Relaxed structures from a DFT study of the Σ33 (441)[1-10] symmetric tilt grain boundary in fcc Au

They can include metastable forms and reference structures, such as a clean host or a free molecule. Learned potentials proposed many of the starting structures, and made any amorphous part.

One form of the boundary (Au76), relaxed in r2SCAN:
76
Lattice="2.9164 0 0 0 16.7537 0 0 0 27.9428" pbc="T T T"
Au 0.729 5.356 0.245
Au 2.187 11.655 0.583
Au 0.729 1.236 0.992
Au 2.187 7.656 1.337
Au 0.729 14.014 1.676
Au 2.187 3.492 1.978
Au 0.729 9.87 2.497
Au 2.187 16.294 2.828
Au 0.729 5.881 3.061
Au 2.187 12.159 3.346
Au 0.729 1.673 4.059
Au 2.187 8.1 4.303
Au 0.729 14.552 4.544
Au 2.187 3.998 4.682
Au 0.729 10.175 5.603
Au 2.187 0.02 5.963
Au 0.729 6.259 5.971
Au 2.187 12.528 6.03
Au 2.187 4.151 7.358
Au 2.187 8.397 7.426
Au 0.729 14.636 7.418
Au 0.729 1.798 7.786
Au 2.187 12.374 8.707
Au 0.729 6.175 8.844
Au 2.187 16.477 9.085
Au 0.729 10.05 9.33
Au 2.187 3.782 10.042
Au 0.729 14.258 10.327
Au 2.187 7.918 10.56
Au 0.729 1.493 10.892
Au 2.187 11.869 11.411
Au 0.729 5.637 11.712
Au 2.187 16.033 12.052
Au 0.729 9.613 12.397
Au 2.187 3.278 12.805
Au 0.729 13.733 13.143
Au 2.187 7.37 13.507
Au 0.729 1.007 13.853
Au 2.187 11.398 14.217
Au 0.729 5.098 14.555
Au 2.187 15.518 14.963
Au 0.729 9.097 15.308
Au 2.187 2.74 15.648
Au 0.729 13.261 15.949
Au 2.187 6.884 16.468
Au 0.729 0.459 16.8
Au 2.187 10.873 17.033
Au 0.729 4.595 17.318
Au 2.187 15.081 18.03
Au 0.729 8.654 18.275
Au 2.187 2.202 18.516
Au 0.729 12.756 18.653
Au 2.187 6.579 19.574
Au 2.187 10.495 19.942
Au 0.729 16.734 19.934
Au 0.729 4.226 20.002
Au 0.729 12.602 21.329
Au 2.187 2.118 21.389
Au 0.729 8.357 21.397
Au 2.187 14.956 21.757
Au 0.729 4.379 22.678
Au 2.187 10.579 22.816
Au 0.729 0.277 23.056
Au 2.187 6.704 23.301
Au 0.729 12.972 24.013
Au 2.187 2.496 24.299
Au 0.729 8.836 24.532
Au 2.187 15.261 24.863
Au 0.729 4.884 25.382
Au 2.187 11.116 25.684
Au 0.729 0.72 26.023
Au 2.187 7.141 26.368
Au 0.729 13.475 26.776
Au 2.187 3.021 27.114
Au 0.729 9.384 27.478
Au 2.187 15.747 27.824

One form of the boundary (Au78), relaxed in r2SCAN:
78
Lattice="2.9164 0 0 0 16.7537 0 0 0 28.6704" pbc="T T T"
Au 2.187 3.047 0.222
Au 0.729 9.548 0.345
Au 2.187 15.905 0.834
Au 0.729 5.379 1.284
Au 2.187 11.926 1.397
Au 0.729 1.293 2.072
Au 2.187 7.71 2.326
Au 0.729 14.209 2.612
Au 2.187 3.532 3.053
Au 0.729 10.036 3.074
Au 2.187 16.365 3.924
Au 0.729 5.902 4.093
Au 2.187 12.389 4.242
Au 0.729 1.705 5.207
Au 2.187 8.045 5.313
Au 0.729 14.615 5.648
Au 2.187 4.048 5.761
Au 0.729 10.39 5.762
Au 2.187 0.024 7.101
Au 0.729 6.25 7.101
Au 2.187 12.561 7.101
Au 2.187 4.048 8.441
Au 0.729 10.39 8.44
Au 0.729 14.615 8.554
Au 2.187 8.045 8.889
Au 0.729 1.705 8.995
Au 2.187 12.389 9.96
Au 0.729 5.902 10.109
Au 2.187 16.365 10.278
Au 2.187 3.532 11.149
Au 0.729 10.036 11.127
Au 0.729 14.209 11.59
Au 2.187 7.71 11.876
Au 0.729 1.293 12.13
Au 2.187 11.926 12.805
Au 0.729 5.379 12.918
Au 2.187 15.905 13.368
Au 0.729 9.548 13.857
Au 2.187 3.047 13.98
Au 0.729 13.706 14.557
Au 2.187 7.206 14.68
Au 0.729 0.848 15.169
Au 2.187 11.375 15.62
Au 0.729 4.827 15.732
Au 2.187 15.461 16.407
Au 0.729 9.043 16.661
Au 2.187 2.545 16.947
Au 2.187 6.718 17.41
Au 0.729 13.222 17.388
Au 0.729 0.388 18.259
Au 2.187 10.852 18.428
Au 0.729 4.365 18.577
Au 2.187 15.049 19.542
Au 0.729 8.708 19.649
Au 2.187 2.139 19.983
Au 2.187 6.364 20.098
Au 0.729 12.705 20.097
Au 0.729 4.193 21.436
Au 2.187 10.503 21.436
Au 0.729 16.73 21.436
Au 2.187 6.364 22.775
Au 0.729 12.705 22.776
Au 2.187 2.139 22.889
Au 0.729 8.708 23.224
Au 2.187 15.049 23.33
Au 0.729 4.365 24.295
Au 2.187 10.852 24.444
Au 0.729 0.388 24.613
Au 2.187 6.718 25.463
Au 0.729 13.222 25.484
Au 2.187 2.545 25.925
Au 0.729 9.043 26.212
Au 2.187 15.461 26.465
Au 0.729 4.827 27.14
Au 2.187 11.375 27.253
Au 0.729 0.848 27.703
Au 2.187 7.206 28.193
Au 0.729 13.706 28.315

One form of the boundary (Au76), relaxed in r2SCAN:
76
Lattice="2.9164 0 0 0 16.7537 0 0 0 27.9436" pbc="T T T"
Au 0 12.823 0.206
Au 1.458 2.226 0.504
Au 0 8.679 0.82
Au 1.458 15.012 1.336
Au 0 4.501 1.531
Au 1.458 11.12 1.997
Au 0 0.467 2.343
Au 1.458 6.791 2.425
Au 0 13.34 3.225
Au 1.458 2.823 3.377
Au 0 9.294 3.579
Au 1.458 15.427 4.506
Au 0 4.98 4.578
Au 1.458 11.585 4.963
Au 0 1.014 5.071
Au 1.458 7.329 5.079
Au 1.458 3.229 6.413
Au 0 9.523 6.413
Au 0 13.754 6.413
Au 1.458 7.329 7.747
Au 0 1.014 7.756
Au 1.458 11.585 7.863
Au 0 4.98 8.249
Au 1.458 15.427 8.321
Au 0 9.294 9.248
Au 1.458 2.823 9.45
Au 0 13.34 9.602
Au 1.458 6.791 10.401
Au 0 0.467 10.484
Au 1.458 11.12 10.83
Au 0 4.501 11.296
Au 1.458 15.012 11.49
Au 0 8.679 12.007
Au 1.458 2.226 12.323
Au 0 12.823 12.621
Au 1.458 6.25 13.152
Au 0 0 13.399
Au 1.458 10.504 13.646
Au 0 3.931 14.178
Au 1.458 14.527 14.476
Au 0 8.075 14.791
Au 1.458 1.742 15.308
Au 0 12.253 15.502
Au 1.458 5.633 15.969
Au 0 16.287 16.314
Au 1.458 9.962 16.397
Au 0 3.414 17.197
Au 1.458 13.931 17.349
Au 0 7.46 17.551
Au 1.458 1.326 18.478
Au 0 11.774 18.549
Au 1.458 5.169 18.935
Au 0 15.74 19.043
Au 1.458 9.425 19.051
Au 0 3 20.385
Au 0 7.231 20.385
Au 1.458 13.525 20.385
Au 1.458 9.425 21.719
Au 0 15.74 21.727
Au 1.458 5.169 21.835
Au 0 11.774 22.221
Au 1.458 1.326 22.292
Au 0 7.46 23.22
Au 1.458 13.931 23.422
Au 0 3.414 23.573
Au 1.458 9.962 24.373
Au 0 16.287 24.456
Au 1.458 5.633 24.802
Au 0 12.253 25.268
Au 1.458 1.742 25.462
Au 0 8.075 25.979
Au 1.458 14.527 26.294
Au 0 3.931 26.592
Au 1.458 10.504 27.124
Au 0 0 27.371
Au 1.458 6.25 27.618

The cleaved cell (Au76), relaxed in r2SCAN:
76
Lattice="2.9164 0 0 0 16.7537 0 0 0 40.9428" pbc="T T F"
Au 2.191 0.028 6.425
Au 2.191 4.285 7.089
Au 0.733 14.557 7.27
Au 0.733 1.994 7.868
Au 2.191 12.397 8.257
Au 0.733 6.139 8.576
Au 0.733 10.204 9.2
Au 2.191 16.539 9.206
Au 2.191 3.756 9.842
Au 2.191 7.958 10.124
Au 0.733 14.222 10.154
Au 0.733 1.546 10.943
Au 2.191 11.909 11.146
Au 0.733 5.662 11.464
Au 2.191 15.992 11.997
Au 0.733 9.574 12.097
Au 2.191 3.362 12.678
Au 0.733 13.678 12.965
Au 2.191 7.369 13.222
Au 0.733 1.021 13.784
Au 2.191 11.335 13.948
Au 0.733 5.161 14.388
Au 2.191 15.471 14.832
Au 0.733 9.064 15.028
Au 2.191 2.789 15.509
Au 0.733 13.177 15.73
Au 2.191 6.907 16.262
Au 0.733 0.446 16.647
Au 2.191 10.799 16.79
Au 0.733 4.639 17.171
Au 2.191 15.021 17.831
Au 0.733 8.623 18.079
Au 2.191 2.204 18.342
Au 0.733 12.682 18.418
Au 2.191 6.553 19.383
Au 2.191 10.448 19.741
Au 0.733 16.696 19.709
Au 0.733 4.203 19.849
Au 0.733 12.58 21.094
Au 2.191 2.071 21.201
Au 0.733 8.32 21.234
Au 2.191 14.93 21.559
Au 0.733 4.305 22.525
Au 2.191 10.581 22.601
Au 0.733 0.246 22.864
Au 2.191 6.644 23.112
Au 0.733 13.015 23.771
Au 2.191 2.422 24.153
Au 0.733 8.823 24.295
Au 2.191 15.284 24.68
Au 0.733 4.8 25.213
Au 2.191 11.166 25.434
Au 0.733 0.688 25.915
Au 2.191 7.094 26.11
Au 0.733 13.538 26.555
Au 2.191 2.959 26.994
Au 0.733 9.398 27.159
Au 2.191 15.746 27.721
Au 0.733 5.301 27.978
Au 2.191 11.739 28.265
Au 0.733 1.197 28.846
Au 2.191 7.615 28.946
Au 0.733 14.039 29.479
Au 2.191 3.532 29.796
Au 0.733 9.923 30
Au 0.733 5.845 30.788
Au 2.191 16.334 30.818
Au 2.191 12.133 31.101
Au 0.733 1.827 31.743
Au 2.191 8.162 31.737
Au 0.733 14.516 32.367
Au 2.191 4.02 32.686
Au 0.733 10.371 33.074
Au 0.733 6.181 33.673
Au 2.191 12.662 33.854
Au 2.191 8.405 34.517

The cleaved cell (Au76), relaxed in r2SCAN:
76
Lattice="2.9164 0 0 0 16.7537 0 0 0 40.9428" pbc="T T F"
Au 2.191 12.79 6.621
Au 0.733 10.532 7.404
Au 2.191 4.24 7.917
Au 0.733 14.699 8.066
Au 2.191 8.37 8.376
Au 0.733 1.999 8.723
Au 0.733 6.167 9.374
Au 2.191 12.388 9.381
Au 2.191 16.528 9.639
Au 0.733 10.094 10.342
Au 2.191 3.824 10.686
Au 0.733 14.3 10.978
Au 2.191 7.8 11.314
Au 0.733 1.469 11.605
Au 2.191 11.926 12.128
Au 0.733 5.571 12.415
Au 2.191 16.013 12.73
Au 0.733 9.578 13.157
Au 2.191 3.24 13.469
Au 0.733 13.738 13.841
Au 2.191 7.308 14.231
Au 0.733 0.97 14.536
Au 2.191 11.39 14.921
Au 0.733 5.039 15.256
Au 2.191 15.501 15.665
Au 0.733 9.059 16.013
Au 2.191 2.688 16.324
Au 0.733 13.246 16.648
Au 2.191 6.837 17.187
Au 0.733 0.427 17.513
Au 2.191 10.85 17.727
Au 0.733 4.539 18.006
Au 2.191 15.052 18.734
Au 0.733 8.63 18.963
Au 2.191 2.186 19.212
Au 0.733 12.734 19.354
Au 2.191 6.581 20.311
Au 2.191 10.481 20.622
Au 0.733 16.723 20.634
Au 0.733 4.221 20.693
Au 0.733 12.59 22.035
Au 2.191 2.112 22.085
Au 0.733 8.366 22.11
Au 2.191 14.943 22.439
Au 0.733 4.381 23.365
Au 2.191 10.565 23.506
Au 0.733 0.263 23.747
Au 2.191 6.708 23.998
Au 0.733 12.924 24.719
Au 2.191 2.5 24.973
Au 0.733 8.837 25.24
Au 2.191 15.221 25.535
Au 0.733 4.921 26.062
Au 2.191 11.086 26.414
Au 0.733 0.711 26.671
Au 2.191 7.17 27.08
Au 0.733 13.398 27.478
Au 2.191 3.057 27.771
Au 0.733 9.396 28.218
Au 2.191 15.701 28.436
Au 0.733 5.366 28.854
Au 2.191 11.614 29.329
Au 0.733 1.277 29.514
Au 2.191 7.721 30.002
Au 0.733 13.956 30.277
Au 2.191 3.491 30.654
Au 2.191 16.29 31.244
Au 0.733 9.978 31.313
Au 0.733 5.814 31.585
Au 2.191 12.222 32.213
Au 0.733 1.806 32.576
Au 2.191 8.195 32.923
Au 0.733 14.397 33.165
Au 2.191 3.996 33.576
Au 2.191 16.615 34.032
Au 0.733 6.262 34.321
